Relaxed surfaces of MgSnAsP (Cc)

Miller indices refer to the conventional cell with roughly a = 8.5 Å, b = 8.5 Å, c = 7.2 Å, beta = 125.9°. A slab's termination, or an adsorbate's site, needn't be the most stable one. Unless it was free, the lattice is the bulk crystal's, which may come from another functional.

A (010) slab (6 As, 6 Mg, 6 P and 6 Sn atoms), relaxed in r2SCAN:
24
Lattice="7.208 0 0 2.2542 6.8822 0 0 0 24.9811" pbc="T T F"
P 4.742 6.017 6.888
As 7.289 2.563 7.044
Sn 0.402 0.046 7.617
Mg 4.914 3.629 7.639
Mg 5.738 6.843 9.09
Sn 1.099 3.338 9.321
As 8.185 5.953 9.314
P 3.49 2.495 9.383
As 4.651 5.933 11.35
P 7.102 2.501 11.402
Sn 4.703 3.318 11.456
Mg 9.388 6.836 11.514
Mg 8.261 3.394 13.467
Sn 5.83 6.759 13.526
As 3.524 2.492 13.631
P 8.229 5.942 13.579
P 4.617 5.936 15.598
As 7.058 2.512 15.667
Sn 2.226 6.779 15.66
Mg 4.611 3.402 15.891
Mg 3.787 0.187 17.342
Sn 1.529 3.487 17.364
As 8.416 6.004 17.937
P 3.615 2.576 18.093

A (010) slab (6 As, 6 Mg, 6 P and 6 Sn atoms), relaxed in r2SCAN:
24
Lattice="7.208 0 0 2.2542 6.8822 0 0 0 25.0544" pbc="T T F"
As 8.425 6.021 6.856
P 3.591 2.607 7.175
Mg 3.881 0.103 7.611
Sn 1.386 3.682 7.686
Mg 9.338 6.766 9.247
P 7.112 2.45 9.282
Sn 4.732 3.326 9.302
As 4.609 5.931 9.41
Mg 8.26 3.376 11.406
P 8.222 5.944 11.418
As 3.52 2.493 11.479
Sn 5.829 6.761 11.567
Sn 2.225 6.761 13.488
As 7.124 2.493 13.575
Mg 4.656 3.376 13.648
P 4.618 5.944 13.636
As 8.213 5.931 15.645
P 3.508 2.45 15.773
Sn 1.128 3.326 15.753
Mg 5.734 6.766 15.808
Mg 0.277 0.103 17.443
Sn 4.99 3.682 17.368
P 7.195 2.607 17.879
As 4.821 6.021 18.199

A (20-1) slab (6 As, 6 Mg, 6 P and 6 Sn atoms), relaxed in r2SCAN with the first 8 atoms held:
24
Lattice="7.2253 0 0 -2.2483 6.8665 0 0 0 25.0062" pbc="T T F"
P 3.089 1.722 11.448
Sn 5.486 2.533 11.4
As -1.653 5.138 11.431
Mg 0.807 6.044 11.487
Sn 1.917 2.575 13.52
As -0.532 1.683 13.551
P 1.942 5.106 13.568
Mg 4.35 5.929 13.606
As 2.884 1.829 6.851
P 5.469 5.265 7.129
Mg 5.196 2.757 7.609
Sn 0.452 6.336 7.61
P -0.545 1.684 9.34
Mg 1.902 2.43 9.257
As 1.938 5.065 9.301
Sn 4.37 6.019 9.261
As 3.13 1.678 15.645
P -1.635 5.079 15.716
Sn 0.759 5.936 15.661
Mg 5.6 2.523 15.827
Sn 4.149 6.333 17.327
Mg 1.568 2.667 17.436
As 1.858 5.255 17.939
P 6.565 1.735 18.069

A (001) slab (12 As, 12 Mg, 12 P and 12 Sn atoms), relaxed in r2SCAN with the first 28 atoms held:
48
Lattice="5.9963 0 0 -0.0012 11.9927 0 0 0 31.8763" pbc="T T F"
Mg 0.691 2.285 11.551
Sn 3.819 5.276 11.55
Mg 0.691 8.282 11.551
Sn 3.819 11.272 11.55
P 5.277 0.742 13.01
As 2.279 3.764 13.016
P 5.277 6.738 13.01
As 2.278 9.76 13.016
Mg 3.774 2.18 14.476
Sn 0.768 5.309 14.475
Mg 3.773 8.177 14.476
Sn 0.767 11.305 14.475
P 2.231 0.77 15.935
As 5.253 3.768 15.941
P 2.23 6.766 15.935
As 5.252 9.764 15.941
Sn 0.801 2.257 17.4
Mg 3.669 5.263 17.401
Sn 0.8 8.254 17.4
Mg 3.668 11.259 17.401
As 5.257 0.745 18.866
P 2.258 3.72 18.86
As 5.256 6.742 18.866
P 2.258 9.716 18.86
Sn 3.746 2.29 20.325
Mg 0.755 5.158 20.327
Sn 3.745 8.286 20.325
Mg 0.754 11.154 20.327
As 5.966 7.532 7.002
P 1.721 9.081 7.11
Sn 3.792 8.284 8.483
Mg 0.45 5.632 8.749
Sn 3.058 3.029 8.821
Mg 1.042 10.765 8.824
As 2.32 0.784 9.96
P 5.213 3.776 10.023
As 2.34 6.756 10.091
P 5.144 9.757 10.1
As 2.345 0.729 21.783
P 5.151 9.715 21.782
P 5.191 3.723 21.888
As 2.279 6.702 21.87
Sn 4.535 5.889 23.034
Mg 0.392 1.782 23.068
Mg 0.996 8.649 23.117
Sn 3.779 11.187 23.392
P 5.822 0.027 24.763
As 1.581 10.477 24.884

A (22-3) slab (10 As, 10 Mg, 10 P and 10 Sn atoms), relaxed in r2SCAN with the first 8 atoms held:
40
Lattice="5.9963 0 0 -0.0396 16.7839 0 0 0 22.77" pbc="T T F"
Sn 3.788 6.927 11.34
P 2.272 0.657 11.367
Mg 3.711 2.757 11.364
P 2.3 4.88 11.394
As 2.276 9.053 11.363
Sn 3.821 11.153 11.37
As 2.28 13.259 11.373
Mg 3.776 15.413 11.43
As 2.135 8.925 6.838
As 2.226 4.774 6.926
P 2.029 13.128 7.001
P 2.156 0.644 7.126
Mg 3.299 15.185 7.522
Sn 3.419 6.97 7.649
Mg 3.38 11.12 7.592
Sn 3.446 2.667 7.713
Sn 0.836 13.138 9.141
Mg 0.784 9.038 9.15
Sn 0.824 0.534 9.272
As 5.395 2.737 9.34
Mg 0.853 4.919 9.282
P 5.294 6.925 9.294
P 5.29 11.116 9.289
As 5.24 15.245 9.264
P 5.305 11.19 13.439
P 5.366 15.391 13.434
Sn 0.81 0.74 13.452
As 5.292 2.838 13.457
As 5.302 7.007 13.489
Mg 0.77 13.256 13.528
Sn 0.909 4.932 13.568
Mg 0.848 9.13 13.602
Sn 3.483 15.4 15.017
Sn 3.411 11.099 15.052
Mg 3.398 2.956 15.235
Mg 3.316 7.025 15.206
As 2.144 0.664 15.72
P 2.047 4.957 15.741
P 2.17 9.214 15.807
As 2.267 13.303 15.826

A (221) slab (10 As, 10 Mg, 10 P and 10 Sn atoms), relaxed in r2SCAN with the first 8 atoms held:
40
Lattice="5.9963 0 0 -0.0421 16.7254 0 0 0 22.8012" pbc="T T F"
Mg 3.774 1.366 11.446
As 5.253 3.525 11.383
Mg 3.669 5.615 11.38
As 5.257 7.696 11.392
Sn 3.746 9.821 11.355
P 5.208 11.884 11.378
Sn 3.778 13.972 11.385
P 5.236 16.038 11.405
As 5.53 7.784 6.906
As 5.439 12.033 6.861
P 5.276 16.163 7.021
P 5.396 3.534 7.124
Mg 4.137 5.736 7.581
Mg 4.128 9.852 7.561
Sn 4.152 13.999 7.637
Sn 4.161 1.485 7.749
Sn 0.774 3.679 9.241
Sn 0.726 7.766 9.162
Mg 0.672 11.827 9.236
As 2.184 1.475 9.344
P 2.246 5.7 9.274
P 2.249 9.811 9.291
As 2.189 13.998 9.301
Mg 0.631 16.077 9.259
P 2.237 1.364 13.477
Sn 0.789 3.41 13.513
P 2.173 5.547 13.461
As 2.177 9.76 13.459
Mg 0.61 11.88 13.547
As 2.237 13.94 13.519
Mg 0.716 7.624 13.585
Sn 0.654 16.038 13.576
Sn 4.084 5.596 15.011
Sn 4.158 9.81 15.092
Mg 4.08 1.269 15.209
Mg 4.194 13.879 15.269
As 5.406 3.522 15.754
P 5.24 7.637 15.757
P 5.403 11.704 15.816
As 5.514 16.007 15.864

A (11-2) slab (16 As, 16 Mg, 16 P and 16 Sn atoms), relaxed in r2SCAN with the first 22 atoms held:
64
Lattice="5.9963 0 0 -0.039 21.4935 0 0 0 27.3766" pbc="T T F"
Mg 3.711 9.049 11.649
Mg 0.694 19.796 11.649
P 2.273 6.99 12.061
P 5.252 17.737 12.061
Mg 3.816 5.013 12.517
Mg 0.798 15.759 12.517
As 2.321 2.889 12.88
As 5.299 13.636 12.88
Sn 3.861 0.823 13.286
Sn 0.844 11.57 13.286
As 5.295 9.508 13.688
As 2.278 20.255 13.688
Sn 0.811 7.418 14.079
Sn 3.789 18.165 14.079
P 5.319 5.421 14.53
P 2.302 16.168 14.53
Mg 0.733 3.332 14.914
Mg 3.712 14.079 14.914
P 5.291 1.273 15.325
P 2.274 12.02 15.325
Mg 3.817 10.043 15.781
Mg 0.799 20.789 15.781
Sn 4.348 7.205 7.404
As 0.24 0.407 7.501
P 2.124 6.112 7.903
P 5.288 17.232 7.888
Sn 0.6 19.368 8.21
Mg 3.101 3.936 8.602
P 5.066 12.82 8.565
P 1.907 1.589 8.71
Mg 0.353 14.975 8.677
Mg 4.003 0.192 9.168
As 5.226 8.606 9.532
Mg 0.448 10.977 9.497
As 2.582 19.524 9.776
Sn 0.824 6.574 10.009
Sn 3.862 17.283 9.996
As 5.191 4.418 10.302
As 2.295 15.252 10.384
Sn 3.869 13.148 10.701
Sn 0.746 2.354 10.866
P 2.313 11.16 11.232
P 5.294 0.373 11.306
As 2.3 7.94 16.096
As 5.316 18.64 16.183
Sn 3.798 5.891 16.506
Sn 0.916 16.576 16.665
As 5.319 14.484 16.996
As 2.224 3.839 17.076
Sn 3.83 1.671 17.366
Sn 0.856 12.419 17.379
P 5.594 10.252 17.653
P 2.259 21.191 17.83
Mg 3.363 18.854 17.922
Mg 0.951 8.145 18.26
P 4.943 6.637 18.686
Mg 3.415 14.827 18.722
Mg 0.187 4.315 18.817
P 2.072 16.935 18.82
Sn 3.698 10.347 19.203
As 5.144 2.082 19.591
As 2.286 12.524 19.609
As 3.277 7.833 19.886
Sn 1.442 0.829 20.003

A (31-1) slab (8 As, 8 Mg, 8 P and 8 Sn atoms), relaxed in r2SCAN with the first 12 atoms held:
32
Lattice="7.2253 0 0 0.2571 11.1269 0 0 0 24.4821" pbc="T T F"
Mg 3.132 2.414 10.522
P 5.54 3.19 10.8
Mg 4.427 9.464 11.135
As 6.887 10.323 11.429
Sn 5.565 5.548 11.72
As 0.789 6.361 12.089
Sn 6.716 1.617 12.393
P 1.888 2.348 12.746
Mg 0.884 8.762 13.139
P 3.292 9.539 13.417
Mg 1.921 4.686 13.752
As 4.382 5.544 14.046
Sn 4.148 0.996 7.219
P 6.667 0.753 7.42
P 1.052 8.041 8.029
Mg 5.956 7.622 8.531
As 2.192 3.942 8.577
Mg 7.141 2.815 8.784
Sn 0.897 10.396 9.068
As 3.392 11.09 9.437
Sn 1.904 6.242 9.662
P 4.282 7.099 10.211
Sn 3.04 0.696 14.436
As 5.539 1.647 14.784
Sn 4.375 7.992 14.988
Mg 6.085 4.155 15.368
P 6.732 8.743 15.363
Mg 7.324 11.061 16.002
P 1.11 4.728 16.26
Sn 1.06 7.121 16.349
As 2.535 11.085 16.93
As 3.036 8.685 17.224

A (021) slab (24 As, 24 Mg, 24 P and 24 Sn atoms), relaxed in r2SCAN with the first 32 atoms held:
96
Lattice="16.7255 0 0 8.1859 14.6524 0 0 0 22.1185" pbc="T T F"
Mg 17.348 2.799 10.593
Sn 13.142 2.885 10.622
Mg 6.85 6.462 10.593
Sn 19.37 6.548 10.622
Mg 13.078 10.125 10.593
Sn 8.872 10.211 10.622
Mg 19.306 13.788 10.593
Sn 15.1 13.874 10.622
Mg 4.871 2.838 10.702
Sn 8.991 2.903 10.671
Mg 11.099 6.501 10.702
Sn 15.219 6.566 10.671
Mg 17.327 10.164 10.702
Sn 21.447 10.229 10.671
Mg 23.555 13.828 10.702
Sn 10.949 13.892 10.671
P 0.701 0.427 11.525
P 4.855 0.411 11.482
As 9.042 0.434 11.515
As 13.214 0.428 11.499
As 2.716 4.092 11.499
P 6.929 4.09 11.525
P 11.083 4.075 11.482
As 15.27 4.097 11.515
P 17.311 7.738 11.482
As 4.772 7.76 11.515
As 8.944 7.755 11.499
P 13.156 7.754 11.525
P 6.813 11.401 11.482
As 11 11.424 11.515
As 15.172 11.418 11.499
P 19.384 11.417 11.525
Sn 4.721 5.507 6.739
Sn 17.177 12.833 6.739
Sn 15.134 1.627 6.769
Sn 8.725 5.4 6.842
Sn 10.864 8.953 6.769
Sn 21.181 12.727 6.842
Mg 6.899 1.595 7.719
Mg 17.375 5.285 7.745
Mg 19.354 8.921 7.719
Mg 13.105 12.612 7.745
Mg 11.135 1.569 7.809
Sn 2.647 1.758 7.827
Mg 12.752 5.314 7.782
Mg 6.865 8.895 7.809
Sn 15.103 9.084 7.827
Mg 8.482 12.64 7.782
P 17.17 2.812 8.03
As 4.792 3.028 7.955
As 9.002 2.974 8.044
As 15.085 6.503 7.976
P 12.9 10.138 8.03
As 21.458 10.301 8.044
As 17.247 10.354 7.955
As 10.816 13.829 7.976
P 13.249 2.894 8.085
P 6.692 6.446 8.101
P 19.455 6.497 8.079
P 8.979 10.22 8.085
P 15.185 13.823 8.079
P 19.148 13.772 8.101
As 10.68 6.701 8.174
As 23.136 14.027 8.174
P 12.196 0.846 13.628
P 7.926 8.173 13.628
As 7.941 0.9 13.775
Mg 11.767 3.487 13.824
As 14.264 4.593 13.794
As 20.396 8.227 13.775
Mg 7.497 10.813 13.824
As 9.994 11.919 13.794
Sn 1.432 0.012 13.935
Sn 7.461 3.583 13.949
Sn 13.888 7.338 13.935
Sn 19.917 10.909 13.949
Mg 17.797 7.137 13.999
Mg 13.527 14.463 13.999
Sn 3.215 3.827 14.192
Mg 5.817 6.797 14.232
Sn 15.67 11.154 14.192
Mg 18.273 14.123 14.232
Sn 9.941 6.982 14.522
Sn 22.396 14.308 14.522
Mg 16.438 3.46 14.875
Mg 12.168 10.786 14.875
As 3.374 1.314 15.017
As 15.829 8.64 15.017
P 5.5 4.519 15.204
As 9.669 4.53 15.159
P 17.956 11.845 15.204
As 22.125 11.856 15.159
P 16.198 0.867 15.284
P 11.928 8.193 15.284
P 18.199 5.076 15.393
P 13.93 12.403 15.393
